Relaxed structures from a DFT study of one CO molecule in organosilicate glass (SiCOH) with one methyl group to each Si (modelled as Si22C22O33H66)

They can include metastable forms, forms that only their symmetry keeps from distorting, and reference structures, such as a clean host or a free molecule. Many lattices were held, and may come from another functional. Learned potentials proposed many of the starting structures, and made any amorphous part.

A cell of the film with one added CO (23 C, 66 H, 34 O and 22 Si atoms), relaxed in r2SCAN+rVV10:
145
Lattice="12.3945 -0.1529 0.0934 -0.1521 12.0076 0.1371 0.0972 0.1353 11.3159" pbc="T T T"
H 4.541 3.763 0.142
H 5.032 2.069 0.274
H 11.325 10.921 0.315
H 11.81 2.747 0.354
H 5.052 10.111 0.44
C 5.396 11.149 0.365
H 1.13 0.712 0.492
H 6.225 3.363 0.486
Si 0.083 5.25 0.517
Si 7.24 11.254 0.502
H 7.639 1.671 0.669
C 5.191 3.07 0.686
C 5.712 6.814 0.787
H 4.663 6.516 0.914
H 9.211 3.446 1.044
H 9.788 7.22 0.975
H 2.532 1.628 1.052
H 8.453 5.042 1.147
C 9.167 8.114 1.085
H 2.451 11.865 1.124
C 1.955 0.711 1.21
C 0.758 8.767 1.168
H 1.188 9.773 1.184
H 4.924 11.725 1.169
O 1.507 4.998 1.27
H 6.337 6.058 1.276
H 5.849 7.755 1.334
H 12.099 8.695 1.543
H 9.763 8.874 1.599
C 8.873 4.221 1.74
O 11.389 5.501 1.753
H 8.332 7.874 1.752
H 1.264 8.171 1.936
O 7.667 10.851 2.026
H 8.075 3.807 2.361
Si 4.783 3.157 2.478
H 3.877 8.917 2.461
O 3.33 3.84 2.693
Si 10.279 4.84 2.748
Si 2.157 4.936 2.745
H 9.213 1.524 2.788
Si 1.297 0.654 2.929
O 2.764 6.381 3.127
O 4.704 1.681 3.165
O 0.481 2.026 3.214
O 0.139 11.405 3.232
O 5.893 4.038 3.281
O 9.988 10.59 3.258
Si 8.471 11.193 3.386
C 8.665 0.996 3.575
H 7.655 1.418 3.633
O 10.958 3.621 3.59
H 11.597 8.063 3.621
C 3.985 8.89 3.551
O 9.824 5.999 3.788
H 4.984 9.268 3.792
O 1.066 4.517 3.863
O 2.501 0.471 4.015
H 3.244 9.575 3.976
Si 0 3.298 4.099
Si 11.363 10.481 4.136
O 5.182 6.395 4.234
Si 3.75 7.17 4.159
Si 3.878 1.185 4.495
H 9.177 1.218 4.517
C 11.844 8.73 4.45
H 0.527 8.81 4.548
Si 5.974 5.027 4.564
O 7.697 10.43 4.605
O 8.274 7.862 4.772
O 7.52 5.327 4.859
Si 8.791 6.339 4.992
H 5.085 11.183 5.008
H 11.325 8.35 5.335
O 3.46 2.498 5.372
C 4.939 0.045 5.462
O 3.086 7.147 5.638
Si 7.972 9.205 5.64
O 11.093 11.263 5.557
H 5.861 0.557 5.763
O 5.344 4.302 5.87
C 12.253 2.718 5.971
H 11.518 1.916 6.095
H 0.223 6.182 6.127
H 5.644 8.652 6.211
H 0.821 2.513 6.255
Si 4.016 3.563 6.471
O 9.313 9.542 6.505
H 4.277 11.699 6.5
H 11.948 3.578 6.574
O 2.877 4.693 6.702
C 9.554 6.125 6.653
H 8.721 0.455 6.805
C 7.71 2.788 6.797
H 10.002 5.132 6.759
H 10.331 6.87 6.84
C 6.542 8.957 6.759
Si 2.532 6.274 6.9
Si 10.316 10.762 6.902
C 0.717 6.497 7.052
H 0.468 7.55 7.227
H 3.726 9.652 7.199
H 6.308 9.86 7.332
H 8.802 6.237 7.444
C 9.483 0.118 7.517
H 6.776 8.173 7.485
O 8.068 3.335 7.727
H 10.088 0.982 7.807
H 5.069 1.797 7.796
H 0.306 5.92 7.888
H 2.106 9.718 7.913
O 11.433 10.187 7.932
C 4.398 2.635 8.015
C 3.175 9.657 8.143
O 3.323 6.796 8.222
H 6.321 5.703 8.302
H 3.472 2.216 8.425
H 8.81 11.754 8.545
H 3.452 10.559 8.7
H 4.868 3.247 8.786
Si 3.551 8.142 9.118
C 6.141 5.55 9.372
H 5.143 5.114 9.47
Si 11.371 9.771 9.505
O 5.081 8.164 9.649
H 6.877 4.829 9.742
O 0.265 8.98 9.676
O 10.003 8.934 9.751
O 7.67 7.802 10.07
H 0.469 3.588 10.192
H -0.036 11.995 10.25
H 7.873 1.393 10.27
Si 6.192 7.145 10.297
H 10.593 11.942 10.34
H 11.159 3.899 10.418
O 2.591 8.033 10.431
C 11.44 11.286 10.559
Si 8.72 8.838 10.747
H 5.138 11.676 10.72
O 0.359 6.632 10.816
Si 1.022 8.122 10.832
O 8.037 10.318 10.802
C 12.077 3.726 10.991
C 8.14 1.072 11.283
H 9.232 1.099 11.371

A cell of the film with one added CO (23 C, 66 H, 34 O and 22 Si atoms), relaxed in r2SCAN+rVV10:
145
Lattice="12.3945 -0.1529 0.0934 -0.1521 12.0076 0.1371 0.0972 0.1353 11.3159" pbc="T T T"
H 4.5 3.792 0.111
H 4.961 2.091 0.245
H 11.433 10.912 0.31
C 5.413 11.094 0.292
H 11.768 2.75 0.368
H 6.18 3.363 0.438
H 5.091 10.048 0.351
H 0.989 0.823 0.507
Si 0.045 5.255 0.5
Si 7.251 11.239 0.477
H 7.604 1.658 0.657
C 5.144 3.091 0.651
C 5.783 6.672 0.765
H 4.743 6.337 0.869
H 2.444 1.675 1.032
H 9.16 3.454 1.035
H 2.31 11.917 1.019
H 8.444 5.068 1.126
H 9.769 7.215 1.054
C 9.16 8.119 1.14
C 0.85 8.744 1.113
H 1.339 9.722 1.122
H 4.903 11.653 1.086
C 1.85 0.767 1.179
O 1.481 5.026 1.238
H 6.419 5.965 1.306
H 5.858 7.64 1.277
H 12.198 8.739 1.492
H 9.762 8.878 1.648
C 8.836 4.239 1.726
O 11.356 5.507 1.74
H 8.31 7.907 1.796
H 1.321 8.124 1.884
O 7.648 10.855 2.013
H 8.023 3.849 2.342
H 3.922 8.87 2.347
Si 4.752 3.188 2.445
O 3.262 3.791 2.665
Si 10.259 4.82 2.735
Si 2.129 4.935 2.715
H 9.124 1.557 2.815
Si 1.3 0.653 2.932
O 2.788 6.357 3.095
O 4.768 1.718 3.15
O 5.823 4.136 3.221
O 9.98 10.648 3.24
O 0.519 2.011 3.332
O 0.144 11.409 3.278
C 3.988 8.895 3.439
Si 8.446 11.202 3.377
O 10.943 3.56 3.506
C 8.579 1.003 3.585
H 7.553 1.387 3.623
H 11.592 8.098 3.589
H 4.979 9.284 3.701
O 1.013 4.554 3.82
O 9.841 5.94 3.831
H 3.233 9.6 3.805
O 2.585 0.433 3.913
Si 3.721 7.21 4.124
Si 11.333 10.503 4.148
Si 12.368 3.171 4.196
O 5.144 6.437 4.319
Si 3.927 1.171 4.448
C 11.789 8.744 4.449
H 9.068 1.231 4.538
Si 5.937 5.05 4.556
H 0.458 8.825 4.608
O 7.689 10.404 4.582
O 7.488 5.34 4.822
O 8.322 7.854 4.769
Si 8.78 6.313 5.001
H 5.184 11.196 4.976
H 11.22 8.341 5.292
C 4.984 0.038 5.429
O 3.458 2.444 5.354
O 2.985 7.279 5.572
Si 7.953 9.187 5.627
O 11.021 11.272 5.571
H 5.873 0.573 5.785
O 5.339 4.247 5.833
C 12.159 2.872 5.993
H 11.521 1.996 6.146
H 0.15 6.252 6.094
H 5.606 8.634 6.109
H 0.732 2.833 6.372
Si 3.947 3.596 6.392
O 2.807 4.751 6.398
H 4.296 11.663 6.439
H 11.702 3.733 6.489
O 9.241 9.563 6.551
C 1.356 11.484 6.574
C 9.471 6.081 6.69
C 6.489 8.912 6.693
Si 2.478 6.3 6.777
H 8.746 0.575 6.873
H 9.725 5.031 6.871
H 10.365 6.686 6.858
Si 10.259 10.775 6.927
C 0.674 6.528 7.015
O 1.553 0.383 7.127
H 0.438 7.574 7.238
H 3.823 9.582 7.234
H 6.251 9.803 7.282
H 8.738 6.379 7.449
H 6.687 8.105 7.405
C 9.485 0.16 7.567
H 0.289 5.917 7.838
H 10.146 0.973 7.886
H 2.205 9.579 7.946
O 11.385 10.174 7.937
C 4.16 2.866 8.069
O 3.331 6.67 8.116
H 3.412 2.082 8.223
H 5.153 2.424 8.204
C 3.273 9.529 8.175
H 6.578 5.576 8.286
H 8.796 11.799 8.586
H 4.015 3.622 8.845
H 3.527 10.403 8.786
Si 3.603 7.963 9.077
C 6.491 5.395 9.363
H 5.633 4.738 9.512
Si 11.406 9.752 9.511
O 5.125 7.896 9.609
O 0.332 8.984 9.632
H 7.389 4.856 9.688
O 10.071 8.887 9.821
O 7.716 7.792 10.088
H 0.431 3.567 10.2
H -0.001 11.996 10.201
H 7.859 1.393 10.257
Si 6.308 6.99 10.284
H 11.123 3.885 10.418
O 2.607 7.863 10.365
H 10.627 11.911 10.372
C 11.496 11.272 10.554
H 5.175 11.621 10.641
O 0.295 6.632 10.787
Si 1.053 8.077 10.779
Si 8.759 8.823 10.78
O 8.095 10.314 10.798
C 12.04 3.718 10.993
C 8.124 1.07 11.27
H 9.215 1.115 11.365

A cell of the film with one added CO (23 C, 66 H, 34 O and 22 Si atoms), relaxed in r2SCAN+rVV10:
145
Lattice="12.3945 -0.1529 0.0934 -0.1521 12.0076 0.1371 0.0972 0.1353 11.3159" pbc="T T T"
H 4.46 3.787 0.098
H 4.942 2.092 0.249
H 11.743 2.797 0.362
H 6.146 3.379 0.427
H 11.119 10.851 0.428
C 5.337 11.102 0.429
H 1.008 0.843 0.516
Si 0.036 5.297 0.5
H 5.011 10.06 0.519
Si 7.183 11.238 0.511
C 5.112 3.098 0.644
H 7.536 1.653 0.692
C 5.648 6.76 0.751
H 4.599 6.458 0.866
H 9.142 3.534 1.016
H 9.731 7.233 0.983
H 2.314 11.917 1.041
H 2.47 1.675 1.052
C 9.105 8.124 1.087
C 1.863 0.775 1.196
H 8.391 5.129 1.172
H 6.27 6.009 1.249
C 0.732 8.783 1.169
H 1.156 9.791 1.196
H 4.874 11.678 1.239
O 1.464 5.055 1.25
H 5.772 7.703 1.297
H 12.075 8.702 1.56
H 9.697 8.89 1.598
C 8.817 4.293 1.737
O 11.342 5.555 1.735
H 8.267 7.885 1.75
H 1.25 8.178 1.921
O 7.675 10.845 2.019
Si 4.734 3.209 2.441
H 8.027 3.865 2.358
H 3.86 8.952 2.485
O 3.264 3.85 2.676
Si 10.251 4.866 2.733
Si 2.113 4.972 2.726
H 9.143 1.546 2.775
Si 1.29 0.669 2.943
O 2.744 6.406 3.113
O 4.722 1.745 3.157
O 5.833 4.14 3.2
O 0.504 2.033 3.318
O 9.981 10.622 3.291
O 0.133 11.423 3.272
Si 8.454 11.203 3.389
O 10.939 3.594 3.485
C 8.606 1.011 3.564
H 7.583 1.404 3.608
C 3.935 8.924 3.577
H 11.624 8.104 3.69
O 1.011 4.571 3.839
O 9.854 5.98 3.847
H 4.925 9.302 3.849
O 2.552 0.45 3.951
H 3.181 9.609 3.98
Si 12.354 3.19 4.185
Si 3.689 7.203 4.175
Si 11.348 10.522 4.183
O 5.121 6.435 4.297
Si 3.896 1.196 4.466
H 9.109 1.255 4.505
Si 5.941 5.063 4.529
C 11.822 8.775 4.53
O 7.673 10.433 4.598
H 0.495 8.866 4.681
O 7.486 5.386 4.783
O 8.344 7.896 4.809
H 5.221 11.269 4.925
Si 8.78 6.344 5.009
C 4.976 0.061 5.418
O 3.441 2.479 5.373
H 11.262 8.393 5.389
O 2.984 7.178 5.637
O 11.072 11.328 5.592
Si 7.969 9.233 5.657
H 5.838 0.603 5.826
O 5.366 4.252 5.809
C 12.139 2.89 5.982
H 11.641 1.928 6.138
H 0.172 6.138 6.132
H 5.654 8.586 6.191
H 0.721 3.019 6.379
Si 4.031 3.556 6.442
H 4.279 11.613 6.387
H 11.543 3.676 6.454
O 2.898 4.698 6.644
O 9.265 9.644 6.556
C 9.436 6.068 6.706
C 6.524 8.949 6.747
H 8.738 0.67 6.803
H 9.67 5.012 6.874
Si 2.486 6.255 6.887
H 10.337 6.655 6.902
Si 10.265 10.871 6.937
O 1.764 0.36 7.021
C 0.667 6.415 7.069
H 3.704 9.61 7.153
H 0.397 7.451 7.302
H 6.238 9.859 7.285
C 9.461 0.267 7.52
H 8.691 6.365 7.455
H 6.776 8.201 7.506
H 10.109 1.086 7.849
H 4.514 1.609 7.86
H 0.281 5.784 7.875
H 2.085 9.689 7.865
C 1.277 0.759 7.966
C 4.439 2.689 8.024
O 11.36 10.314 8.003
C 3.153 9.627 8.096
H 6.308 5.715 8.243
O 3.27 6.768 8.216
H 5.388 3.034 8.44
H 8.749 11.915 8.529
H 3.431 10.535 8.644
H 3.663 2.858 8.778
Si 3.51 8.124 9.095
C 6.139 5.527 9.31
H 5.165 5.037 9.399
O 5.038 8.129 9.628
Si 11.293 9.814 9.553
H 6.91 4.832 9.659
O 9.944 8.93 9.746
O 0.212 9.043 9.684
O 7.622 7.783 10.067
H 0.429 3.603 10.207
H 7.707 1.397 10.284
Si 6.149 7.108 10.267
H 11.123 3.936 10.401
O 2.539 8.059 10.402
H 10.471 11.936 10.446
H 12.23 11.834 10.558
Si 8.66 8.834 10.741
C 11.303 11.268 10.688
O 0.304 6.675 10.792
Si 0.976 8.161 10.819
O 7.964 10.309 10.791
H 5.052 11.616 10.79
C 12.031 3.764 10.989
C 8.028 1.073 11.281
H 9.121 1.131 11.323

A cell of the film with one added CO (23 C, 66 H, 34 O and 22 Si atoms), relaxed in r2SCAN+rVV10:
145
Lattice="12.3945 -0.1529 0.0934 -0.1521 12.0076 0.1371 0.0972 0.1353 11.3159" pbc="T T T"
H 4.494 3.81 0.103
H 4.93 2.102 0.243
H 11.72 2.797 0.366
H 6.166 3.357 0.437
H 11.144 10.85 0.43
C 5.346 11.11 0.424
H 0.995 0.854 0.529
Si 0.029 5.293 0.5
H 5.017 10.069 0.506
Si 7.192 11.24 0.511
C 5.125 3.1 0.647
H 7.549 1.654 0.693
C 5.646 6.754 0.743
H 4.596 6.455 0.854
H 9.134 3.54 1.017
H 9.723 7.228 0.991
H 2.299 11.917 1.033
H 2.466 1.675 1.056
C 9.099 8.122 1.093
C 1.856 0.777 1.199
O 1.459 5.047 1.246
H 8.382 5.133 1.188
H 6.265 6.005 1.246
C 0.743 8.774 1.166
H 1.176 9.778 1.193
H 4.881 11.683 1.236
H 5.769 7.7 1.285
H 12.087 8.704 1.556
H 9.692 8.886 1.605
C 8.812 4.293 1.745
O 11.34 5.557 1.738
H 8.259 7.886 1.755
H 1.254 8.165 1.919
O 7.68 10.847 2.019
Si 4.738 3.21 2.442
H 8.026 3.862 2.368
H 3.855 8.947 2.467
O 3.258 3.834 2.665
Si 10.253 4.861 2.736
Si 2.113 4.963 2.719
H 9.143 1.551 2.783
Si 1.298 0.663 2.951
O 2.753 6.393 3.102
O 4.739 1.747 3.162
O 5.823 4.156 3.201
O 0.511 2.022 3.34
O 9.989 10.628 3.288
O 0.146 11.413 3.283
Si 8.46 11.204 3.389
O 10.945 3.583 3.473
C 8.606 1.011 3.569
H 7.581 1.4 3.612
C 3.919 8.926 3.56
H 11.619 8.102 3.685
O 1.012 4.567 3.835
H 4.903 9.315 3.84
O 2.57 0.442 3.947
O 9.86 5.965 3.86
H 3.156 9.607 3.951
Si 12.355 3.188 4.188
Si 3.683 7.206 4.166
Si 11.351 10.518 4.186
O 5.122 6.453 4.301
Si 3.908 1.195 4.467
H 9.106 1.253 4.513
Si 5.934 5.076 4.531
C 11.816 8.768 4.529
O 7.682 10.43 4.596
H 0.487 8.853 4.685
O 7.481 5.39 4.786
O 8.357 7.893 4.809
H 5.243 11.275 4.946
Si 8.782 6.34 5.016
C 4.987 0.068 5.431
O 3.446 2.477 5.37
H 11.25 8.384 5.383
O 2.967 7.185 5.622
O 11.072 11.321 5.595
Si 7.973 9.229 5.655
H 5.84 0.618 5.845
O 5.354 4.266 5.81
C 12.125 2.906 5.985
H 11.618 1.95 6.147
H 0.157 6.153 6.128
H 5.651 8.592 6.169
H 0.703 3.033 6.391
Si 4.019 3.565 6.437
H 11.532 3.702 6.444
H 4.285 11.621 6.397
O 2.875 4.701 6.618
O 9.262 9.641 6.563
C 9.428 6.066 6.716
C 6.52 8.941 6.735
H 8.739 0.666 6.811
H 9.647 5.007 6.891
Si 2.473 6.258 6.872
H 10.337 6.641 6.912
Si 10.266 10.866 6.941
O 1.764 0.358 7.016
C 0.656 6.427 7.064
H 3.709 9.614 7.157
H 0.391 7.464 7.299
H 6.239 9.847 7.282
C 9.465 0.264 7.526
H 8.686 6.377 7.461
H 6.761 8.182 7.486
H 10.113 1.084 7.852
H 4.335 1.63 7.918
H 0.269 5.796 7.87
H 2.086 9.682 7.863
C 1.304 0.779 7.964
C 4.423 2.715 8.031
O 11.361 10.307 8.006
C 3.153 9.621 8.098
H 6.341 5.705 8.239
O 3.268 6.76 8.199
H 5.441 2.94 8.357
H 8.755 11.912 8.537
H 3.427 10.523 8.656
H 3.741 3.023 8.831
Si 3.51 8.111 9.085
C 6.163 5.516 9.304
H 5.194 5.017 9.383
O 5.04 8.111 9.614
Si 11.299 9.809 9.556
H 6.937 4.828 9.661
O 0.219 9.038 9.682
O 9.952 8.925 9.756
O 7.624 7.785 10.066
H 0.402 3.594 10.205
H 7.73 1.4 10.285
Si 6.155 7.099 10.26
H 11.102 3.942 10.408
O 2.541 8.039 10.393
H 12.241 11.833 10.548
H 10.48 11.931 10.454
Si 8.662 8.832 10.744
C 11.317 11.265 10.688
O 0.298 6.669 10.79
Si 0.98 8.152 10.815
O 7.97 10.31 10.791
H 5.065 11.631 10.786
C 12.011 3.762 10.991
C 8.043 1.074 11.283
H 9.136 1.13 11.332

A cell of the film (22 C, 66 H, 33 O and 22 Si atoms), relaxed in r2SCAN+rVV10:
143
Lattice="12.3945 -0.1529 0.0934 -0.1521 12.0076 0.1371 0.0972 0.1353 11.3159" pbc="T T T"
H 4.604 3.799 0.131
H 5.032 2.087 0.253
H 11.336 10.904 0.327
C 5.393 11.125 0.332
H 11.81 2.751 0.375
H 5.054 10.084 0.391
H 1.12 0.713 0.472
H 6.266 3.337 0.497
Si 0.055 5.264 0.513
Si 7.235 11.235 0.482
H 7.632 1.647 0.674
C 5.22 3.078 0.678
C 5.734 6.709 0.74
H 4.688 6.397 0.858
H 2.534 1.61 1.034
H 9.78 7.212 0.978
H 9.19 3.444 1.072
C 9.159 8.108 1.079
C 0.791 8.766 1.139
H 1.25 9.759 1.148
H 4.91 11.689 1.139
H 2.433 11.847 1.097
C 1.946 0.699 1.188
O 1.493 5.028 1.242
H 8.456 5.052 1.154
H 6.366 5.967 1.239
H 5.849 7.656 1.282
H 12.137 8.728 1.526
H 9.755 8.871 1.589
H 8.32 7.875 1.742
C 8.86 4.231 1.758
O 11.375 5.51 1.764
H 1.286 8.158 1.904
O 7.656 10.83 2.007
H 8.053 3.837 2.379
H 3.964 8.868 2.384
Si 4.777 3.162 2.462
O 3.31 3.824 2.638
Si 2.153 4.938 2.712
H 9.152 1.529 2.784
Si 10.273 4.839 2.764
Si 1.294 0.646 2.909
O 4.707 1.683 3.147
O 2.779 6.372 3.102
O 0.488 2.023 3.196
O 0.127 11.405 3.223
O 5.859 4.059 3.284
O 9.971 10.609 3.258
Si 8.444 11.185 3.374
C 4.016 8.883 3.478
C 8.601 0.991 3.561
H 7.58 1.39 3.596
O 10.957 3.606 3.579
H 11.593 8.085 3.611
O 1.061 4.52 3.828
O 9.83 5.982 3.826
H 5.003 9.268 3.756
H 3.256 9.585 3.838
O 2.505 0.458 3.987
Si 0.007 3.295 4.08
Si 3.737 7.189 4.137
Si 11.345 10.498 4.135
O 5.151 6.394 4.296
Si 3.874 1.185 4.472
H 9.092 1.224 4.511
C 11.813 8.744 4.454
Si 5.955 5.023 4.585
H 0.489 8.82 4.587
O 7.67 10.412 4.584
O 8.307 7.864 4.81
O 7.501 5.338 4.852
Si 8.784 6.326 5.019
H 5.094 11.192 5.043
O 3.447 2.499 5.339
H 11.264 8.358 5.318
C 4.926 0.063 5.471
O 3.019 7.237 5.592
Si 7.964 9.216 5.648
O 11.084 11.29 5.552
H 5.834 0.588 5.791
O 5.35 4.26 5.884
C 12.271 2.725 5.954
H 11.507 1.953 6.092
H 0.169 6.225 6.108
H 0.83 2.485 6.227
H 5.644 8.616 6.202
Si 3.966 3.586 6.434
O 2.837 4.743 6.542
O 9.278 9.611 6.526
H 4.242 11.731 6.503
H 12.006 3.599 6.557
C 9.506 6.078 6.693
H 8.79 0.624 6.822
H 9.863 5.05 6.82
Si 2.493 6.309 6.828
C 6.526 8.957 6.753
H 10.34 6.757 6.886
Si 10.303 10.818 6.905
C 0.682 6.526 7.027
H 0.436 7.576 7.224
H 3.769 9.651 7.217
H 6.263 9.868 7.3
C 9.519 0.208 7.526
H 8.752 6.268 7.466
H 6.77 8.198 7.503
H 10.172 1.022 7.859
H 0.291 5.935 7.862
H 2.143 9.71 7.919
O 11.413 10.223 7.935
C 4.213 2.724 8.046
H 5.197 2.248 8.105
H 3.453 1.941 8.154
H 6.437 5.682 8.227
O 3.313 6.762 8.159
C 3.21 9.631 8.155
H 8.814 11.845 8.535
H 3.491 10.51 8.745
H 4.112 3.4 8.896
Si 3.556 8.082 9.09
C 6.274 5.487 9.293
H 5.325 4.955 9.378
Si 11.368 9.776 9.5
H 7.071 4.821 9.643
O 5.082 8.057 9.626
O 10.012 8.919 9.746
O 0.274 8.992 9.652
O 7.678 7.784 10.053
H 0.424 3.601 10.187
H 7.865 1.389 10.271
Si 6.226 7.065 10.254
H -0.058 12.002 10.254
O 2.577 7.967 10.388
H 10.57 11.922 10.373
H 11.111 3.884 10.456
C 11.43 11.277 10.573
Si 8.723 8.823 10.733
H 5.142 11.663 10.69
O 0.305 6.643 10.803
Si 1.016 8.112 10.803
O 8.039 10.304 10.782
C 12.046 3.729 11.004
C 8.133 1.057 11.279
H 9.225 1.084 11.367

A cell of the film (22 C, 66 H, 33 O and 22 Si atoms), relaxed in r2SCAN+rVV10:
143
Lattice="12.3945 -0.1529 0.0934 -0.1521 12.0076 0.1371 0.0972 0.1353 11.3159" pbc="T T T"
H 4.575 3.775 0.131
H 5.022 2.069 0.263
H 11.353 10.903 0.32
C 5.395 11.117 0.324
H 11.796 2.747 0.367
H 5.06 10.074 0.375
H 1.12 0.716 0.477
H 6.244 3.333 0.494
Si 0.05 5.257 0.512
Si 7.237 11.232 0.482
H 7.632 1.645 0.675
C 5.201 3.064 0.681
C 5.744 6.695 0.737
H 4.699 6.383 0.853
H 2.524 1.626 1.041
H 9.786 7.21 0.978
H 9.185 3.435 1.069
H 8.46 5.047 1.138
C 9.166 8.106 1.08
C 0.814 8.762 1.131
H 1.286 9.749 1.137
H 4.908 11.673 1.134
H 2.441 11.864 1.1
C 1.946 0.709 1.194
O 1.49 5.018 1.237
H 6.375 5.954 1.239
H 5.858 7.643 1.278
H 12.163 8.738 1.519
H 9.764 8.868 1.591
C 8.855 4.227 1.749
H 8.327 7.874 1.745
O 11.373 5.502 1.766
H 1.303 8.149 1.896
O 7.652 10.829 2.009
H 3.979 8.856 2.35
H 8.042 3.84 2.367
Si 4.767 3.158 2.467
O 3.297 3.814 2.651
Si 2.143 4.932 2.711
H 9.145 1.529 2.782
Si 10.267 4.831 2.76
Si 1.294 0.643 2.914
O 2.772 6.366 3.096
O 4.709 1.685 3.164
O 0.482 2.014 3.212
O 0.133 11.397 3.219
O 5.85 4.067 3.274
O 9.973 10.613 3.252
C 4.018 8.881 3.443
Si 8.444 11.185 3.373
C 8.598 0.99 3.561
H 7.576 1.387 3.601
O 10.944 3.593 3.575
H 11.594 8.081 3.594
H 5.002 9.269 3.731
O 1.044 4.52 3.821
O 9.824 5.972 3.824
H 3.254 9.587 3.788
O 2.506 0.453 3.991
Si -0.004 3.293 4.082
Si 3.73 7.196 4.121
Si 11.347 10.492 4.128
O 5.14 6.397 4.296
C 11.81 8.737 4.441
Si 3.872 1.179 4.484
H 9.093 1.224 4.509
Si 5.945 5.026 4.579
H 0.484 8.812 4.58
O 7.675 10.408 4.585
O 7.491 5.338 4.847
O 8.308 7.86 4.807
Si 8.778 6.32 5.016
H 5.103 11.191 5.046
H 11.255 8.347 5.3
O 3.44 2.486 5.361
C 4.922 0.053 5.481
O 11.089 11.281 5.548
O 3.005 7.271 5.573
Si 7.968 9.211 5.647
H 5.822 0.581 5.818
O 5.341 4.256 5.875
C 12.259 2.738 5.96
H 11.491 1.971 6.105
H 0.155 6.253 6.099
H 0.816 2.496 6.235
H 5.648 8.614 6.199
Si 3.948 3.604 6.428
O 2.819 4.766 6.48
O 9.284 9.603 6.525
H 4.231 11.707 6.502
H 11.999 3.619 6.555
C 9.497 6.066 6.69
H 8.802 0.62 6.821
H 9.851 5.036 6.814
Si 2.483 6.327 6.8
C 6.53 8.951 6.752
H 10.334 6.742 6.887
Si 10.31 10.809 6.902
C 0.676 6.55 7.016
H 0.432 7.599 7.218
H 3.782 9.642 7.22
H 6.269 9.86 7.303
C 9.528 0.199 7.526
H 8.744 6.255 7.463
H 6.772 8.188 7.498
H 10.182 1.009 7.864
H 0.29 5.956 7.851
H 2.157 9.705 7.924
O 11.42 10.213 7.93
C 4.173 2.807 8.078
O 3.318 6.75 8.132
H 3.511 1.938 8.159
H 5.201 2.466 8.232
H 6.443 5.661 8.227
C 3.223 9.618 8.158
H 8.819 11.835 8.532
H 3.51 10.491 8.755
H 3.918 3.492 8.891
Si 3.563 8.06 9.079
C 6.316 5.467 9.298
H 5.393 4.895 9.412
Si 11.379 9.772 9.497
H 7.149 4.837 9.629
O 5.088 8.024 9.616
O 0.284 8.986 9.648
O 10.022 8.919 9.75
O 7.685 7.786 10.053
H 0.412 3.598 10.18
H -0.034 11.994 10.248
H 7.862 1.388 10.271
Si 6.241 7.049 10.252
O 2.581 7.935 10.374
H 10.595 11.927 10.364
H 11.102 3.889 10.451
C 11.45 11.276 10.566
Si 8.73 8.823 10.735
H 5.146 11.66 10.684
O 0.297 6.64 10.805
Si 1.024 8.101 10.796
O 8.047 10.304 10.784
C 12.036 3.727 10.999
C 8.133 1.055 11.279
H 9.225 1.083 11.364
